Relaxed structures: amorphous W50Ir30Pt20

A learned potential made each cell by melting and quenching, and DFT then relaxed it at 0 K.

A cell of the glass, with its volume free (30 Ir, 20 Pt and 50 W atoms), relaxed in r2SCAN:
100
Lattice="11.6426 0 0 0 11.6426 0 0 0 11.6426" pbc="T T T"
W 4.72 2.489 0.081
W 3.45 11.613 0.1
Ir 7.324 4.003 0.201
W 9.262 6.215 0.232
Ir 1.924 2.069 0.409
W 5.09 5.39 0.393
W 10.153 3.856 0.841
Pt 6.058 0.175 0.942
W 10.947 1.216 0.895
W 11.596 10.213 0.917
Pt 1.887 5.774 0.998
Ir 8.969 10.926 0.999
Pt 8.322 1.877 1.445
Ir 4.681 8.156 1.424
W 6.978 9.347 1.447
Ir 9.938 8.308 1.936
W 3.254 3.808 1.958
Ir 1.141 8.135 2.086
W 11.182 6.028 2.175
Ir 2.871 10.169 2.181
Pt 0.574 3.402 2.308
W 5.995 3.399 2.346
Ir 3.842 1.194 2.396
W 7.296 6.746 2.368
W 1.196 0.634 2.608
Pt 8.755 4.586 2.862
W 4.614 5.948 2.858
W 7.541 0.061 3.245
Ir 10.28 11.337 3.156
W 5.233 10.248 3.274
W 1.99 5.727 3.723
Ir 3.268 8.02 3.807
W 8.445 9.269 3.78
W 10.255 2.253 3.896
W 0.881 9.957 3.871
Ir 7.687 2.514 4.169
Pt 2.142 2.47 4.296
W 6.1 7.977 4.337
Ir 11.181 4.636 4.408
Ir 5.404 1.049 4.482
W 4.472 3.523 4.492
Ir 6.623 5.127 4.519
Pt 11.603 7.554 4.452
W 9.183 6.629 4.588
W 2.921 11.526 4.682
Ir 0.242 0.577 5.175
Ir 4.18 6.024 5.447
Ir 10.388 10.006 5.474
Pt 6.677 10.58 5.611
W 9.075 0.543 5.655
W 8.941 4.129 5.843
W 1.895 4.465 5.975
Pt 4.084 9.476 5.958
Ir 8.307 8.538 6.276
W 6.419 2.602 6.362
Ir 1.828 7.143 6.406
Ir 11.091 2.669 6.566
Pt 1.443 9.861 6.668
Ir 11.18 5.633 6.837
W 4.503 0.45 6.913
W 2.09 1.466 6.861
Ir 5.885 7.621 6.889
W 10.976 8.176 7.071
W 8.387 6.223 7.229
Ir 6.019 5.019 7.267
Pt 4.017 3.188 7.405
Pt 7.081 0.53 7.835
W 3.522 5.742 8.027
W 9.247 10.354 7.951
Pt 0.145 0.242 8.076
W 9.486 1.424 8.174
W 5.702 9.79 8.216
Pt 1.209 4.074 8.393
W 3.205 8.451 8.362
Ir 7.621 3.203 8.532
W 10.037 4.175 8.646
W 2.765 10.905 8.759
Ir 7.762 8.193 8.948
W 1.134 6.861 8.969
Ir 10.115 6.837 9.219
W 0.176 9.387 9.273
W 5.472 6.912 9.415
W 2.916 1.927 9.49
Pt 5.056 0.358 9.671
W 5.343 4.127 9.71
Pt 7.747 5.556 9.724
W 0.266 2.304 10.015
Pt 7.424 10.666 10.242
Ir 10.136 11.383 10.247
W 6.983 1.739 10.559
Ir 9.383 2.374 10.623
W 2.714 4.325 10.579
Pt 11.589 4.986 10.649
Ir 1.135 11.564 10.567
Pt 3.277 6.981 10.704
W 4.94 9.44 10.688
W 9.343 8.899 10.941
Pt 0.046 7.638 11.357
W 2.32 9.232 11.43
Ir 6.854 7.402 11.491

A cell of the glass, with its volume free (30 Ir, 20 Pt and 50 W atoms), relaxed in r2SCAN:
100
Lattice="11.6547 0 0 0 11.6547 0 0 0 11.6547" pbc="T T T"
W 10.034 4.234 0.079
Ir 2.277 10.072 0.085
Ir 8.53 1.921 0.26
Pt 7.066 4.826 0.302
W 0.794 3.223 0.383
Ir 8.572 10.939 0.584
Ir 0.537 8.188 0.847
W 3.829 2.402 1.04
W 6.383 0.785 1.218
W 9.572 8.606 1.271
W 4.362 8.969 1.347
W 11.52 10.745 1.357
W 0.177 5.697 1.544
Ir 6.943 7.718 1.478
Ir 1.733 0.948 1.628
W 4.848 5.937 1.615
Ir 10.759 1.723 1.691
Pt 9.158 6.15 1.661
Pt 2.579 4.603 1.931
Ir 6.002 3.233 2.271
Ir 4.125 11.52 2.267
Pt 8.731 3.595 2.366
W 2.535 7.303 2.397
W 6.615 10.122 2.691
Ir 8.338 0.907 2.946
W 1.977 10.011 2.861
W 7.016 5.58 3.122
W 9.598 10.337 3.151
W 0.956 2.921 3.322
W 11.635 8.484 3.449
Ir 0.144 0.285 3.714
Pt 3.778 2.749 3.654
W 5.388 7.858 3.725
Ir 10.683 5.198 3.759
Pt 8.245 8.052 3.866
W 5.789 0.889 3.996
W 10.149 2.493 4.236
W 4.242 5.478 4.199
W 1.493 5.627 4.155
W 2.581 0.511 4.549
Pt 4.519 10.15 4.553
Pt 2.757 8.052 4.88
W 6.036 3.599 4.973
Ir 8.516 4.365 5.06
Ir 7.797 10.868 5.068
W 1.036 9.975 5.522
W 7.802 1.764 5.624
Ir 6.695 6.479 5.592
Ir 0.094 7.137 5.624
Pt 10.01 9.144 5.603
W 10.138 0.11 5.701
Pt 2.51 3.693 5.837
Pt 0.484 1.843 5.882
W 11.439 4.452 6.249
Ir 4.529 1.877 6.301
W 9.381 6.489 6.395
W 7.487 8.793 6.535
W 2.362 6.15 6.672
W 4.752 8.397 6.708
W 5.795 11.173 6.681
Ir 3.255 11.034 6.761
W 4.918 5.109 6.908
Pt 9.749 2.588 7.278
W 7.684 4.624 7.454
Ir 8.296 0.149 7.747
Ir 2.307 8.665 7.651
Pt 2.148 1.53 7.793
Ir 11.486 9.705 7.838
W 6.582 2.288 7.957
W 11.393 0.471 8.107
Ir 0.03 6.902 8.217
Ir 1.457 4.349 8.306
W 6.496 7.296 8.417
W 9.246 8.375 8.412
W 3.93 3.315 8.542
W 10.248 4.901 8.672
Ir 4.502 0.632 8.774
Ir 6.376 9.897 8.774
Pt 3.721 6.565 8.871
W 2.056 10.95 9.235
Ir 5.896 4.765 9.431
Pt 11.094 2.693 9.733
W 4.105 9.108 9.724
W 8.265 3.279 9.797
Pt 8.287 6.034 9.861
W 1.087 8.403 9.913
W 9.61 0.461 10.017
Pt 6.945 0.532 10.152
Pt 2.55 2.162 10.422
W 1.144 5.476 10.515
Pt 10.57 9.705 10.634
Ir 8.068 8.539 10.69
Ir 0.452 0.45 10.88
Ir 10.622 6.747 10.899
W 5.787 2.707 11.041
W 5.605 7.1 10.963
Pt 3.681 4.669 11.1
W 4.19 0.061 11.244
Ir 2.943 7.304 11.391
W 6.22 9.976 11.58

A cell of the glass, with its volume free (30 Ir, 20 Pt and 50 W atoms), relaxed in r2SCAN:
100
Lattice="11.6562 0 0 0 11.6562 0 0 0 11.6562" pbc="T T T"
W 9.666 4.719 0.037
Ir 11.117 7.041 0.096
Pt 3.388 10.75 0.169
W 3.944 8.024 0.332
W 1.744 1.312 0.545
Pt 1.382 8.874 0.499
W 6.465 6.862 0.599
Pt 10.844 0.422 0.837
Ir 0.469 3.752 0.98
W 1.937 5.981 1.078
W 6.229 0.106 1.26
Pt 8.249 1.737 1.352
W 7.494 4.398 1.529
W 4.476 5.136 1.51
Pt 8.976 6.803 1.821
Pt 8.726 10.635 1.821
Pt 5.625 2.564 2.098
W 2.866 3.119 2.211
W 10.807 8.84 2.174
Pt 4.844 9.706 2.224
W 1.431 10.853 2.378
Ir 3.671 0.576 2.503
Ir 10.029 3.386 2.508
W 11.338 5.756 2.53
W 7.292 8.628 2.499
W 4.125 7.247 2.927
W 0.678 1.85 2.966
Ir 1.34 7.884 3.041
W 6.592 6.158 3.38
W 10.583 11.54 3.416
Pt 2.311 5.488 3.716
Pt 6.795 11.056 3.842
Ir 7.374 3.146 4.019
W 4.717 4.187 4.04
W 9.181 5.217 4.068
Pt 3.174 9.429 4.294
W 9.217 9.605 4.45
W 4.997 1.613 4.582
Ir 9.752 1.858 4.629
Ir 10.817 7.51 4.552
Ir 5.768 8.573 4.582
Ir 2.458 2.947 4.763
Pt 11.535 4.094 4.834
W 0.55 10.029 4.863
W 2.47 0.285 5.03
Pt 8.136 7.409 5.273
Pt 4.407 6.454 5.539
W 1.643 7.588 5.676
W 4.911 10.809 5.737
W 7.565 1.091 5.757
W 6.702 4.811 5.767
W 0.322 1.528 5.886
W 2.075 5.04 6.27
W 9.97 11.318 6.331
Ir 8.993 3.688 6.358
Ir 4.42 3.705 6.546
W 10.37 5.98 6.511
Ir 7.44 10.139 6.46
Ir 2.619 9.758 6.924
Ir 11.268 8.891 7.028
W 6.06 7.85 7.084
W 5.04 1.153 7.343
Ir 2.499 1.976 7.378
Pt 0.108 3.821 7.606
Ir 8.024 5.938 7.66
W 8.941 8.362 7.77
W 0.886 11.366 7.83
Pt 6.796 3.113 7.878
Ir 0.66 6.473 8.003
W 3.311 7.257 8.028
Ir 10.427 1.611 8.132
Ir 5.341 5.57 8.208
W 4.893 10.016 8.217
W 7.996 0.675 8.328
W 2.618 4.565 8.682
W 9.337 3.859 8.927
Ir 10.093 10.668 8.925
Ir 7.444 9.834 9.195
W 3.136 0.298 9.273
Pt 4.434 2.778 9.268
Pt 9.896 6.449 9.468
W 0.267 8.669 9.53
Pt 1.054 2.099 9.624
Pt 5.636 7.865 9.747
Ir 2.833 9.248 9.7
Ir 5.849 0.273 9.953
W 7.286 5.429 10.131
W 0.275 4.711 10.184
Ir 1.912 6.754 10.33
Ir 7.825 2.462 10.442
W 0.852 11.061 10.505
W 4.343 5.789 10.586
W 10.378 2.327 10.91
W 8.473 8.149 10.88
W 8.424 11.562 10.923
Ir 2.77 3.698 11.249
Ir 5.7 3.776 11.372
Ir 10.421 9.665 11.473
W 4.38 1.549 11.626
Ir 6.364 9.562 11.649

A cell of the glass, with its volume free (30 Ir, 20 Pt and 50 W atoms), relaxed in r2SCAN:
100
Lattice="11.6372 0 0 0 11.6372 0 0 0 11.6372" pbc="T T T"
Pt 10.479 9.564 0.085
W 7.507 3.311 0.181
W 9.381 0.498 0.463
W 5.458 10.204 0.637
Ir 5.922 5.669 0.69
W 3.946 7.722 0.734
Ir 8.551 7.743 0.676
Ir 4.955 2.931 0.896
Pt 1.413 8.662 0.884
W 11.587 2.055 1.247
W 6.856 0.92 1.286
W 1.725 6.049 1.351
Ir 10.935 7.37 1.635
Ir 2.338 3.193 1.689
W 3.76 0.748 1.767
Pt 8.217 10.236 1.757
Ir 1.117 11.397 1.83
Pt 11.271 4.564 1.936
W 8.753 5.515 1.888
W 6.329 8.196 2.091
Pt 9.005 2.462 2.323
W 3.947 5.179 2.276
W 3.272 9.774 2.647
W 6.612 3.775 2.679
Ir 10.802 9.715 2.951
Ir 5.88 10.802 3.105
Ir 1.387 8.047 3.439
W 10.716 0.595 3.519
Pt 4.14 7.469 3.549
W 8.7 8.017 3.513
Pt 4.29 2.675 3.619
Ir 6.486 6.147 3.627
W 1.707 1.646 3.661
Ir 6.835 1.524 3.904
Pt 1.5 4.62 3.903
Pt 10.664 6.188 3.929
Ir 3.724 0.067 4.34
W 10.87 3.362 4.307
Ir 8.567 4.475 4.272
W 8.404 10.54 4.312
W 1.124 10.685 4.556
Ir 3.953 5.066 4.879
W 6.344 8.827 4.984
W 8.945 1.748 5.234
W 11.264 8.6 5.303
Ir 3.388 9.203 5.348
W 6.264 3.979 5.377
Pt 1.54 6.709 5.761
Pt 6.292 11.35 5.8
W 7.851 6.414 5.876
Ir 0.298 1.424 5.983
W 2.593 3.218 6.018
Ir 10.281 11.051 6.039
Pt 4.807 1.907 6.155
W 5.177 6.838 6.158
Ir 8.773 8.762 6.265
W 10.599 6.261 6.417
W 2.54 0.27 6.627
Ir 0.366 4.078 6.564
Pt 9.226 4.04 6.811
W 1.652 9.222 7.211
Pt 7.18 2.302 7.345
W 4.745 9.784 7.4
Ir 4.436 4.477 7.525
W 8.114 10.991 7.576
W 9.787 1.535 7.795
Ir 3.257 7.154 7.802
W 6.955 5.119 7.962
Ir 10.671 9.216 7.987
W 6.63 7.973 8.133
Ir 5.419 0.501 8.222
W 0.217 11.454 8.257
Ir 0.542 7.059 8.36
W 1.073 2.302 8.533
W 9.271 6.777 8.506
W 2.095 4.825 8.716
W 3.643 2.344 8.784
Ir 10.998 4.614 8.944
W 2.864 11.321 9.093
Pt 8.483 3.439 9.367
W 4.886 6.21 9.589
W 3.921 8.787 9.695
Pt 6.356 10.252 9.717
Ir 9.603 11.149 9.703
Ir 1.174 9.267 9.821
Pt 5.685 3.605 9.904
W 8.619 8.778 9.919
W 7.566 1.133 10.101
W 10.731 2.087 10.316
W 7.852 5.873 10.476
Ir 2.087 6.759 10.517
W 10.851 6.663 10.73
Pt 4.974 0.768 10.836
W 0.472 11.602 10.871
Pt 6.262 7.966 10.978
W 2.351 1.798 11.121
Ir 0.909 4.144 11.057
W 3.489 4.521 11.067
Ir 9.862 4.351 11.45
Pt 2.935 10.527 11.586

A cell of the glass, with its volume free (30 Ir, 20 Pt and 50 W atoms), relaxed in r2SCAN:
100
Lattice="11.633 0 0 0 11.633 0 0 0 11.633" pbc="T T T"
Ir 3.793 0.958 0.009
W 10.494 1.076 0.151
W 9.159 7.952 0.217
Ir 4.506 5.34 0.489
Pt 1.51 6.066 0.551
W 8.15 10.865 0.575
W 6.738 4.164 0.841
Pt 0.109 3.588 0.913
W 5.102 10.233 0.899
W 1.553 1.262 1.124
Pt 0.11 8.445 1.061
W 6.046 1.06 1.424
W 6.664 8.253 1.528
Ir 2.412 10.094 1.45
Pt 3.691 7.617 1.558
W 10.911 10.78 1.847
Ir 9.193 3.682 1.887
W 4.354 3.076 1.993
W 8.285 6.161 2.129
Ir 10.862 6.157 2.143
W 8.459 1.221 2.498
Pt 3.68 0.375 2.623
W 2.663 5.09 2.619
Ir 9.166 8.957 2.642
W 11.053 1.732 2.734
Pt 5.667 5.837 2.995
W 7.144 10.526 3.044
Ir 1.914 2.74 3.255
Ir 6.774 3.124 3.315
W 1.995 8.502 3.39
W 11.45 4.221 3.645
Ir 1.141 11.371 3.628
W 4.99 8.432 3.675
W 7.313 7.781 4.346
W 9.977 11.469 4.318
W 5.405 1.114 4.362
W 9.85 6.99 4.414
Pt 11.392 9.116 4.356
Pt 9.269 2.788 4.588
W 4.36 3.937 4.55
Pt 8.037 5.146 4.636
Ir 3.328 6.507 4.586
W 0.69 6.392 4.784
Pt 3.398 10.301 4.82
W 2.831 1.276 5.089
Ir 6.145 10.169 5.28
W 0.061 1.902 5.377
Ir 7.68 0.816 5.477
Pt 9.005 9.468 5.654
W 5.861 6.049 5.795
W 1.761 3.981 5.882
W 6.613 3.246 6.062
W 10.433 4.779 6.114
Ir 1.78 8.323 6.214
W 0.643 10.828 6.223
W 4.533 8.308 6.329
Ir 4.035 2.763 6.787
Ir 5.187 0.35 6.879
W 10.802 7.598 6.884
Ir 9.893 0.265 6.972
W 3.562 5.697 7.078
Pt 7.193 8.169 7.084
W 9.018 2.719 7.337
Ir 7.885 5.276 7.322
Ir 1.782 1.409 7.46
Pt 2.938 10.59 7.557
W 7.508 10.936 7.614
W 1.076 6.014 7.84
W 0.045 3.178 7.933
Pt 5.459 4.301 8.402
Ir 9.452 9.308 8.359
Pt 6.696 1.883 8.483
Ir 10.241 5.408 8.612
W 3.093 8.079 8.559
Pt 5.363 9.695 8.55
W 5.723 6.816 8.718
Ir 0.688 9.216 8.709
W 11.486 0.036 8.779
W 2.743 3.554 8.889
Ir 3.925 1.187 9.038
W 8.5 7.056 9.266
W 8.784 0.365 9.656
Pt 10.033 2.857 9.909
Ir 7.647 4.084 9.86
Pt 3.187 5.884 9.928
Ir 0.619 4.703 10.093
Ir 1.083 1.813 10.163
W 11.241 7.301 10.154
W 3.519 10.468 10.216
W 7.281 9.229 10.315
Ir 6.163 0.127 10.482
W 5.293 2.892 10.64
Pt 10.298 10.032 10.727
W 4.847 8.022 10.831
Ir 2.129 8.363 10.945
Ir 6.972 6.441 11.234
W 1.048 10.83 11.165
Pt 9.594 5.336 11.371
Ir 7.967 1.992 11.582
Ir 2.684 3.538 11.582

A cell of the glass, with its volume free (30 Ir, 20 Pt and 50 W atoms), relaxed in r2SCAN:
100
Lattice="11.6485 0 0 0 11.6485 0 0 0 11.6485" pbc="T T T"
W 11.566 0.687 0.019
Pt 2.039 2.18 0.183
Pt 4.155 5.349 0.152
W 5.75 10.221 0.189
W 11.391 6.908 0.29
W 10.168 9.407 0.385
W 11.14 3.604 0.719
Ir 3.203 9.23 0.975
Ir 9.337 1.415 1.149
Pt 9.065 5.907 1.084
W 7.702 8.291 1.166
W 5.172 7.464 1.324
W 4.166 3.154 1.593
W 2.147 6.664 1.576
Ir 7.862 10.979 1.56
Ir 4.343 0.197 1.753
W 6.568 1.902 1.831
W 1.751 11.389 1.8
Pt 0.717 8.822 2.101
Ir 6.641 4.594 2.16
Ir 1.643 4.056 2.334
Ir 10.669 11.03 2.285
W 9.147 3.563 2.457
W 11.216 5.589 2.683
W 5.512 9.755 2.684
W 11.589 1.989 2.808
Pt 4.133 5.544 3.027
W 9.781 8.002 2.979
Ir 2.622 1.751 3.169
W 3.12 8.291 3.536
W 6.271 7.234 3.659
W 9.028 0.745 3.804
Ir 8.452 5.807 3.846
Ir 7.798 9.525 3.801
W 5.053 2.943 3.955
W 6.271 0.314 4.098
Ir 1.04 10.874 4.207
Ir 3.704 10.974 4.19
Pt 7.547 2.93 4.377
Pt 1.673 5.904 4.432
W 0.477 8.293 4.626
Pt 10.204 10.136 4.802
Ir 1.185 3.165 4.947
Ir 10.229 3.581 4.852
Ir 6.047 5.053 5.121
W 11.279 1.11 5.293
Ir 10.675 6.273 5.259
W 5.386 9.193 5.298
W 4.105 6.846 5.525
W 3.463 1.446 5.639
Pt 3.536 4.176 5.626
W 8.554 7.964 5.794
Ir 2.619 9.314 5.955
W 8.069 10.962 6.073
W 8.311 5.009 6.325
W 8.707 1.907 6.359
Pt 6.029 1.407 6.543
Pt 1.537 0.009 6.9
W 0.385 4.808 6.871
W 0.965 7.434 7.016
Ir 6.544 7.011 7.054
W 11.353 9.742 7.141
W 4.174 11.057 7.164
W 2.025 2.728 7.457
Ir 6.447 9.693 7.54
W 5.476 4.09 7.573
W 3.968 8.014 7.74
Pt 10.929 1.235 7.834
Pt 9.977 3.735 7.921
Pt 2.81 5.547 7.857
W 9.825 6.662 7.852
Ir 9.05 9.183 8.232
Ir 4.313 1.776 8.543
Ir 7.459 2.634 8.488
W 8.337 0.215 8.6
Pt 2.071 9.58 8.731
W 7.658 5.319 8.984
Ir 0.556 5.874 9.251
Pt 4.95 6.126 9.317
W 1.459 0.634 9.432
Pt 5.731 11.268 9.42
W 6.767 8.011 9.494
W 11.348 8.279 9.464
Ir 0.497 3.041 9.713
W 3.185 3.743 9.703
Pt 10.574 10.928 9.675
Ir 9.663 2.138 10.233
Ir 5.802 3.774 10.203
Pt 4.366 8.845 10.169
W 10.025 4.91 10.272
Ir 9.048 7.427 10.44
W 2.331 7.299 10.61
Ir 8.07 10.079 10.598
W 3.334 11.259 10.81
W 7.397 1.051 11.035
W 0.988 9.821 11.227
Pt 4.862 1.6 11.25
Ir 1.609 4.841 11.391
Ir 6.709 6.049 11.412
W 8.021 3.685 11.593
